Relaxed structures: amorphous Si52La38Ti10 oxide

A learned potential made each cell by melting and quenching, and DFT then relaxed it at 0 K.

A cell of the glass, with its volume free (La14O65Si19Ti3), relaxed in r2SCAN+rVV10:
101
Lattice="11.2839 0 0 0 11.2839 0 0 0 11.2839" pbc="T T T"
Ti 2.752 2.303 0.001
O 0.358 5.037 0.086
La 4.118 10.715 0.09
O 4.446 1.864 0.173
O 10.591 1.485 0.443
O 7.748 2.425 0.387
O 2.166 0.65 0.451
La 5.828 3.706 0.802
O 7.884 5.114 0.813
O 4.435 8.516 0.861
La 8.205 0.384 0.966
Ti 1.752 4.757 1.123
O 5.01 6.031 1.08
O 1.851 6.83 1.355
O 1.721 2.945 1.533
O 7.438 7.988 1.538
O 6.043 0.111 1.966
O 0.926 9.883 2.162
O 9.735 8.847 2.284
La 0.87 0.939 2.418
Si 8.213 5.086 2.389
O 9.157 3.76 2.571
O 9.213 6.325 2.719
Si 8.569 7.811 2.741
La 5.399 7.518 2.943
O 9.258 1.118 2.958
O 5.407 2.568 3.033
Si 1.698 6.713 2.978
Si 11.175 9.078 3.036
O 3.677 0.42 3.088
Si 5.225 0.951 3.096
O 1.462 5.101 3.075
O 6.78 5.053 3.107
Si 9.523 2.542 3.634
O 0.482 7.653 3.573
O 3.122 7.105 3.658
O 11.102 2.649 3.915
O 7.711 7.98 4.062
O 10.726 9.965 4.33
O 5.822 0.615 4.673
O 5.599 9.335 4.857
O 8.642 2.931 4.983
La 5.905 3.982 4.964
O 5.255 6.315 4.951
O 8.125 10.65 5.028
O 1.368 0.599 5.103
La 3.26 10.45 5.066
Si 6.526 10.574 5.338
La 1.23 3.764 5.351
Ti 3.383 6.218 5.435
O 3.596 4.367 5.464
Si 9.621 10.202 5.48
O 1.518 6.027 5.592
O 8.014 5.396 5.657
O 2.913 8.325 5.939
Si 8.86 4.106 6.15
La 6.866 7.325 6.31
O 10.276 0.136 6.407
O 10.39 4.537 6.375
O 9.514 8.896 6.414
Si 0.612 0.468 6.515
La 11.155 6.985 6.809
O 4.099 0.045 6.961
O 6.522 10.378 7.031
O 0.821 1.931 7.219
O 3.833 6.481 7.284
O 7.947 3.439 7.394
O 1.277 10.524 7.393
O 6.085 5.268 7.533
Si 3.2 7.975 7.502
O 1.54 4.308 7.931
Si 5.033 10.473 7.932
O 4.446 8.909 8
O 1.748 7.706 8.173
O 8.257 7.551 8.259
Si 1.119 2.884 8.54
Si 7.043 4.352 8.459
La 8.703 10.009 8.609
La 3.835 4.719 8.871
O 10.579 6.375 8.999
Si 0.998 10.188 9.015
O 10.946 9.259 9.165
O 8.276 5.105 9.299
Si 9.01 6.577 9.289
O 2.425 2.446 9.402
O 11.016 2.725 9.445
O 5.38 10.916 9.411
O 0.595 0.38 9.538
O 6.015 3.729 9.535
O 9.234 0.653 9.71
O 2.189 9.63 9.939
Si 10.672 1.218 10.134
O 3.61 6.796 10.131
La 1.101 7.464 10.444
O 6.201 7.462 10.513
O 8.896 7.257 10.767
O 7.8 9.623 10.775
La 9.545 3.817 11.216
O 3.157 4.307 11.249
Si 4.721 7.175 11.248
Si 7.542 8.089 11.183

A cell of the glass, with its volume free (La14O67Si19Ti4), relaxed in r2SCAN+rVV10:
104
Lattice="11.3646 0 0 0 11.3646 0 0 0 11.3646" pbc="T T T"
La 2.223 11.091 0.011
O 2.743 5.021 0.067
O 5.329 7.475 0.11
O 0.192 1.139 0.237
Si 8.375 10.145 0.205
O 9.774 6.218 0.442
La 7.379 6.313 0.618
O 9.052 0.164 0.807
O 8.592 8.794 1.023
O 3.064 8.881 1.012
Si 4.339 7.931 1.314
Si 10.574 0.58 1.391
O 6.87 4.019 1.367
Si 2.529 5.559 1.585
O 1.116 6.33 1.618
La 10.906 8.221 1.678
O 11.264 10.599 1.939
O 3.81 6.466 2.029
O 3.048 0.537 2.168
O 5.076 2.32 2.211
O 10.169 1.874 2.348
La 11.176 4.396 2.383
O 2.447 4.232 2.53
O 5.102 8.482 2.631
Si 6.352 3.264 2.689
O 7.441 6.51 2.92
Si 4.027 1.42 3.086
O 7.469 2.143 3.163
O 9.02 4.277 3.308
O 10.077 6.576 3.349
La 2.95 9.72 3.424
Si 8.692 5.841 3.693
O 0.723 8.728 3.713
O 4.895 0.28 3.915
Ti 9.148 2.286 3.921
O 5.935 4.234 3.913
O 3.35 2.393 4.216
La 5.437 6.738 4.205
O 1.146 5.443 4.272
Ti 2.543 4.045 4.45
O 9.505 9.246 4.53
O 7.127 10.5 4.478
O 11.009 2.854 4.614
O 9.263 0.642 4.757
Si 11.092 8.958 4.946
O 3.898 8.301 5.098
Si 8.644 10.542 5.066
O 2.557 10.955 5.225
Si 5.904 11.354 5.151
O 3.78 4.958 5.302
O 8.149 5.79 5.28
O 8.44 3.147 5.659
O 0.032 10.31 5.789
Ti 0.528 5.931 5.867
O 6.285 1.293 6.025
O 11.272 7.706 5.98
Si 0.256 2.663 6.105
La 5.755 3.543 6.137
O 1.458 3.82 6.146
Si 8.839 4.61 6.233
O 5.146 10.394 6.25
Si 1.36 11.102 6.256
O 1.104 1.321 6.42
Si 4.713 8.816 6.397
O 10.322 5.144 6.456
O 6.05 7.857 6.488
O 8.479 10.458 6.681
O 1.861 6.187 7.05
O 3.806 2.876 7.224
O 10.574 2.697 7.328
Ti 3.062 4.555 7.444
O 7.863 4.602 7.576
La 8.654 1.273 7.683
O 3.84 8.68 7.74
O 1.845 10.534 7.693
O 4.659 5.272 7.778
La 8.26 8.461 7.786
La 3.739 0.646 8.089
La 1.449 8.275 8.235
O 10.486 8.865 8.332
O 10.597 0.186 8.743
O 2.076 4.336 9.041
O 6.472 9.378 9.011
Si 8.072 5.127 9.123
La 5.109 7.259 9.07
O 6.456 0.768 9.179
O 7.578 6.681 9.26
O 9.683 5.113 9.366
Si 10.572 10.093 9.417
La 0.193 2.306 9.581
O 2.885 6.895 9.61
O 2.29 1.232 9.664
O 8.993 2.205 9.726
Si 6.021 10.691 9.862
Si 2.071 5.595 10.08
O 0.54 6.223 10.12
O 9.044 9.939 10.075
O 4.414 10.736 10.075
O 7.189 4.359 10.199
O 0.448 9.667 10.387
Si 10.598 5.4 10.686
La 7.433 2.137 11.159
O 11.136 4.028 11.332
O 6.838 10.674 11.315

A cell of the glass, with its volume free (La14O67Si19Ti4), relaxed in r2SCAN+rVV10:
104
Lattice="11.1659 0 0 0 11.1659 0 0 0 11.1659" pbc="T T T"
Si 4.688 7.453 0.066
O 0.524 6.606 0.469
O 0.895 0.705 0.591
Si 0.49 8.206 0.607
O 2.379 2.847 0.677
O 10.905 3.107 0.723
O 7.908 2.036 0.788
La 6.203 3.771 1.027
O 5.84 8.151 0.981
Si 5.6 0.188 1.082
O 3.774 6.663 1.143
Si 0.982 2.208 1.223
La 8.205 8.208 1.235
O 10.331 8.805 1.235
O 5.241 1.702 1.523
La 2.064 5.13 1.51
O 4.297 10.506 1.534
O 9.075 5.797 1.733
O 1.692 8.695 1.687
O 6.965 10.933 1.968
O 9.523 0.583 2.088
Si 7.961 1.096 2.087
O 1.138 2.246 2.824
La 4.65 8.349 3.073
O 0.53 10.656 3.081
O 0.2 5.226 3.167
Si 9.73 5.332 3.168
Si 1.399 9.308 3.199
O 3.464 3.89 3.312
O 6.792 4.28 3.328
Si 10.242 0.042 3.448
La 3.314 1.352 3.434
O 9.378 3.688 3.44
O 7.613 1.769 3.51
O 7.112 8.102 3.596
O 2.821 9.691 3.816
Si 7.878 3.302 4.022
O 4.803 6.133 3.959
O 9.202 10.075 4.025
O 0.497 8.276 4.119
O 8.976 6.076 4.384
Si 3.977 4.846 4.49
O 10.343 1.111 4.631
Ti 7.537 9.488 4.614
O 5.688 9.898 4.673
La 0.401 3.242 4.846
O 4.757 1.137 5.16
O 2.627 5.426 5.315
O 2.12 1.909 5.407
La 6.924 5.914 5.373
O 7.843 3.553 5.611
O 4.838 4.162 5.71
Si 0.506 8.116 5.725
Si 5.694 0 5.771
O 7.317 0.143 5.854
O 2.063 7.909 6.128
O 8.093 8.812 6.244
O 10.807 6.866 6.328
Si 2.963 6.593 6.405
O 4.481 7.085 6.451
La 9.567 0.089 6.576
O 0.08 9.43 6.592
O 10.369 2.264 6.959
O 4.954 10.598 7.11
La 3.207 1.191 7.319
Si 5.012 3.747 7.318
O 5.677 2.291 7.486
O 0.702 4.265 7.567
O 6.151 4.819 7.793
Si 10.046 6.621 7.754
O 6.844 7.275 7.824
Si 7.919 8.457 7.824
La 7.907 3.055 7.943
O 8.887 5.529 7.856
O 2.539 6.22 7.942
O 3.573 3.629 8.076
Si 0.076 2.849 8.206
La 4.659 8.594 8.172
O 9.458 8.107 8.261
O 2.296 10.14 8.401
Ti 0.621 9.535 8.527
Si 1.373 5.341 8.625
O 7.136 9.601 8.686
O 10.745 10.908 8.719
O 1.303 2.011 8.782
O 0.069 6.361 8.868
O 8.034 0.863 8.991
O 10.066 3.116 9.309
Ti 7.004 5.942 9.35
O 3.619 1.358 9.795
Si 7.371 10.798 9.821
Ti 3.15 3.102 10.008
O 1.735 4.656 10.019
O 7.522 4.34 10.125
O 5.41 6.545 10.07
O 0.842 8.953 10.332
O 8.164 6.874 10.361
O 3.876 8.574 10.367
O 5.963 11.066 10.644
La 9.955 1.004 10.703
O 4.453 3.968 10.774
La 9.895 5.029 10.849
La 2.734 10.661 10.848
O 8.46 10.258 10.865

A cell of the glass, with its volume free (La14O65Si19Ti3), relaxed in r2SCAN+rVV10:
101
Lattice="11.2346 0 0 0 11.2346 0 0 0 11.2346" pbc="T T T"
O 7.965 3.584 0.445
O 6.965 9.406 0.513
O 11.095 6.912 0.636
O 1.929 8.54 0.599
O 4.204 3.677 0.761
La 5.637 0.243 0.944
La 9.263 9.705 1
O 5.113 7.55 1.103
O 8.331 0.785 1.234
O 3.368 1.229 1.154
Si 3.257 2.788 1.68
O 1.665 3.23 1.808
O 10.578 2.093 1.942
O 9.233 5.237 1.868
Si 8.023 4.144 1.982
Si 2.142 9.127 2.131
O 3.74 9.429 2.298
O 1.189 10.383 2.281
Si 9.117 1.492 2.466
Si 4.866 8.255 2.515
O 6.713 4.823 2.579
Si 0.483 2.899 2.877
O 8.321 2.821 2.996
La 11.014 6.328 2.974
O 9.567 8.351 2.993
O 5.738 1.001 3.143
O 3.771 2.831 3.247
O 1.821 7.975 3.245
O 6.099 8.986 3.272
O 4.314 7.051 3.469
O 9.338 0.397 3.586
O 11.081 4.184 3.611
Si 4.441 1.538 3.966
O 2.103 5.601 3.996
O 0.948 2.065 4.18
Si 2.841 6.994 4.18
O 3.349 0.495 4.486
La 0.42 11.075 4.547
La 6.584 5.662 4.644
Si 9.304 8.456 4.592
Si 6.395 9.241 4.912
O 8.035 9.396 4.962
La 7.5 1.226 5.145
O 8.922 6.858 5.053
O 5.209 2.222 5.337
O 10.666 8.894 5.32
O 5.831 10.6 5.528
O 2.963 7.615 5.648
O 5.981 7.859 5.614
La 1.471 4.122 5.669
O 4.576 4.899 5.718
O 0.166 6.309 5.848
O 7.553 3.601 5.95
O 9.608 0.386 6.14
Si 4.618 3.411 6.356
O 1.589 10.457 6.379
Ti 9.843 6.095 6.551
O 3.168 2.815 6.656
La 3.624 0.195 6.757
O 10.149 4.274 6.905
La 1.223 8.35 7.034
O 6.966 5.784 7.137
Si 7.139 4.18 7.427
La 4.72 6.942 7.389
O 7.415 0.974 7.53
O 5.595 3.489 7.683
Ti 9.25 0.209 7.808
O 0.888 2.964 7.846
O 2.343 5.966 7.837
O 9.995 7.15 8.063
Si 10.56 3.36 8.184
O 3.487 9.222 8.161
O 10.148 9.784 8.212
O 9.912 1.864 8.341
O 5.556 10.796 8.555
O 7.864 3.972 8.844
O 2.717 1.124 8.864
Si 6.785 0.572 9.003
Si 1.862 2.465 9.119
Si 10.107 8.453 9.106
Si 2.805 5.419 9.294
Si 4.593 9.657 9.269
O 4.393 5.729 9.428
O 5.56 8.333 9.379
O 2.697 3.807 9.494
O 10.485 4.075 9.609
O 8.183 11.191 9.594
O 0.466 8.275 9.654
O 6.166 1.557 10.127
O 0.873 2.035 10.338
O 9.086 8.197 10.296
La 5.769 4.016 10.42
O 1.988 6.23 10.46
La 9.693 1.831 10.727
La 9.198 5.646 10.668
O 4.108 10.219 10.685
O 7.016 6.251 10.828
La 1.808 0.022 11.026
Si 1.075 7.441 10.966
Ti 6.308 7.875 11.015
O 10.714 10.978 11.12

A cell of the glass, with its volume free (La14O67Si19Ti4), relaxed in r2SCAN+rVV10:
104
Lattice="11.2821 0 0 0 11.2821 0 0 0 11.2821" pbc="T T T"
La 9.342 1.374 0.118
O 10.699 5.536 0.063
La 7.158 5.707 0.163
Ti 7.898 9.392 0.524
O 7.611 11.268 0.634
O 1.816 4.715 0.85
O 3.414 2.053 0.94
O 11.11 2.956 0.882
O 8.403 7.629 0.882
La 5.362 0.301 1.122
Si 0.235 4.49 1.107
Ti 3.638 3.79 1.184
O 5.496 6.772 1.205
O 5.464 3.971 1.427
La 1.321 1.053 1.531
O 3.853 8.797 1.738
O 6.338 9.34 1.655
La 10.434 7.619 1.902
O 1.65 7.451 1.98
Si 5.326 8.117 2.033
O 8.013 4.606 2.067
O 9.547 9.83 2.136
O 1.717 10.212 2.419
O 10.251 1.131 2.538
Si 2.439 8.77 2.541
O 11.144 5.067 2.59
O 6.399 1.834 2.723
Ti 6.668 3.788 2.834
O 3.058 3.973 3.014
Si 9.617 11.056 3.185
O 5.476 7.803 3.616
O 8.126 0.121 3.714
O 4.568 10.891 3.679
O 2.153 1.542 3.8
Si 7.228 1.406 4.079
O 2.565 8.473 4.133
La 10.213 3.469 4.184
O 5.775 4.659 4.165
La 1.759 6.163 4.164
O 8.081 7.842 4.247
Si 2.622 3.011 4.263
O 10.682 7.447 4.32
O 7.945 2.829 4.355
O 10.503 10.833 4.579
O 9.021 5.361 4.76
Si 6.552 8.117 4.763
La 2.314 10.669 4.915
O 1.322 3.719 4.962
Si 9.28 6.961 4.961
Si 5.353 10.895 5.085
O 6.26 0.972 5.294
O 6.391 9.639 5.299
O 3.865 3.111 5.366
Si 4.776 4.549 5.43
O 3.629 5.673 5.549
O 6.306 7.146 6.034
Si 10.131 11.014 6.173
O 0.97 6.11 6.278
O 4.247 10.967 6.269
O 8.943 0.847 6.411
O 9.146 7.062 6.59
O 9.918 3.397 6.683
O 0.241 0.322 6.838
O 5.686 4.652 6.769
O 9.748 9.626 6.846
La 7.994 4.869 6.905
O 1.662 9.505 6.931
La 2.054 4.389 7.312
La 0.088 7.761 7.378
Ti 5.419 6.774 7.629
Si 8.304 1.119 7.908
Si 1.187 10.725 7.912
O 7.273 2.423 8.166
Si 10.437 3.067 8.189
O 5.395 8.615 8.202
La 8.076 8.747 8.313
La 4.521 0.785 8.411
O 0.703 2.957 8.421
O 7.561 11.112 8.443
O 2.325 0.33 8.536
O 4.008 5.774 8.494
O 6.886 6.46 8.524
O 3.815 3.134 8.578
O 9.622 1.708 8.777
O 9.863 4.417 9.025
O 0.243 9.904 8.979
O 0.845 5.977 9.15
Si 4.419 4.408 9.33
O 9.718 7.025 9.276
O 6.041 4.258 9.556
Si 10.596 5.75 9.69
Si 6.784 2.805 9.763
Si 5.178 8.98 9.82
O 4.757 10.494 10.178
O 5.771 1.707 10.301
O 4.098 7.937 10.326
O 6.741 8.774 10.378
O 9.338 9.748 10.457
Si 10.982 9.824 10.53
O 7.991 3.162 10.745
O 3.825 4.737 10.794
La 2.341 6.834 10.955
O 0.36 8.522 11.205
O 0.055 11.265 11.2

A cell of the glass, with its volume free (La14O67Si19Ti4), relaxed in r2SCAN+rVV10:
104
Lattice="11.2077 0 0 0 11.2077 0 0 0 11.2077" pbc="T T T"
O 0.188 9.164 0.248
O 0.655 0.844 0.363
O 4.974 7.292 0.501
La 3.734 3.246 0.689
O 8.249 1.647 0.935
Si 3.486 6.781 0.943
O 7.339 8.767 0.949
Ti 6.697 7.071 0.956
O 9.927 7.004 1.134
O 1.442 3.809 1.239
O 4.019 0.876 1.328
La 1.911 10.262 1.362
O 10.167 4.418 1.533
O 2.612 7.96 1.59
La 7.75 3.756 1.865
O 3.579 5.485 1.942
La 7.556 10.86 1.993
O 9.944 10.904 2.019
La 10.839 1.989 2.073
O 6.704 5.91 2.287
Si 10.337 5.864 2.273
O 5.651 3.156 2.509
O 0.631 6.057 2.813
Ti 1.865 4.434 2.93
O 3.155 3.186 3.097
O 0.193 8.998 3.265
Si 10.369 10.198 3.415
O 5.649 10.261 3.421
O 9.209 5.802 3.483
O 9.158 2.313 3.61
La 4.596 1.386 3.753
O 4.609 7.706 3.817
O 2.573 10.588 3.773
La 2.063 7.841 3.908
O 0.643 3.372 4.008
La 5.007 5.15 3.996
O 0.082 0.203 4.177
O 8.964 9.967 4.166
O 2.648 5.527 4.421
Si 5.276 9.033 4.395
O 6.994 1.294 4.549
Si 8.138 2.399 4.837
O 7.743 4.003 4.794
Si 1.573 0.014 4.861
Si 8.641 5.407 4.975
O 2.116 1.533 5.168
O 6.661 8.72 5.26
O 7.309 6.314 5.361
Si 1.098 2.814 5.472
O 4.693 3.227 5.561
O 4.365 9.563 5.678
O 1.074 7.058 5.931
O 9.712 5.548 6.12
La 8.044 10.69 6.104
Ti 2.206 5.716 6.263
Si 7.17 7.604 6.329
O 1.502 10.364 6.256
O 4.911 0.787 6.357
O 8.627 1.993 6.381
O 11.157 2.191 6.392
O 1.71 3.984 6.368
O 4.003 6.34 6.39
Si 4.609 2.328 6.871
O 8.454 8.282 7.029
Si 4.785 10.466 6.962
Si 9.983 1.638 7.322
O 9.963 0.01 7.362
O 3.203 2.216 7.649
La 10.517 7.163 7.611
O 6.16 7.267 7.576
O 6.2 10.178 7.662
Si 4.662 6.654 7.827
Si 1.951 10.281 7.832
O 5.703 2.735 8.025
O 3.553 10.353 7.975
O 1.698 6.028 8.22
O 7.254 4.636 8.599
O 4.699 5.213 8.588
O 1.254 9.009 8.564
O 1.533 0.473 8.652
O 3.835 7.697 8.721
O 9.895 2.182 8.839
Si 2.553 1.748 9.049
Si 5.769 4.09 8.967
O 9.643 5.592 9.086
Ti 2.146 7.237 9.415
La 7.164 9.097 9.689
O 1.856 2.983 9.774
Si 8.245 5.208 9.766
O 8.395 10.914 9.784
O 9.511 8.385 9.914
La 10.662 10.859 9.941
O 3.803 1.298 10.016
La 7.596 1.803 9.963
O 0.386 6.856 10.274
La 0.088 4.316 10.393
O 5.697 3.592 10.495
O 7.445 6.413 10.553
O 8.572 3.969 10.748
O 2.826 6.177 10.777
O 3.487 10.038 10.939
O 5.986 11.194 10.912
Si 4.383 0.14 11.088
Si 10.552 7.851 11.061
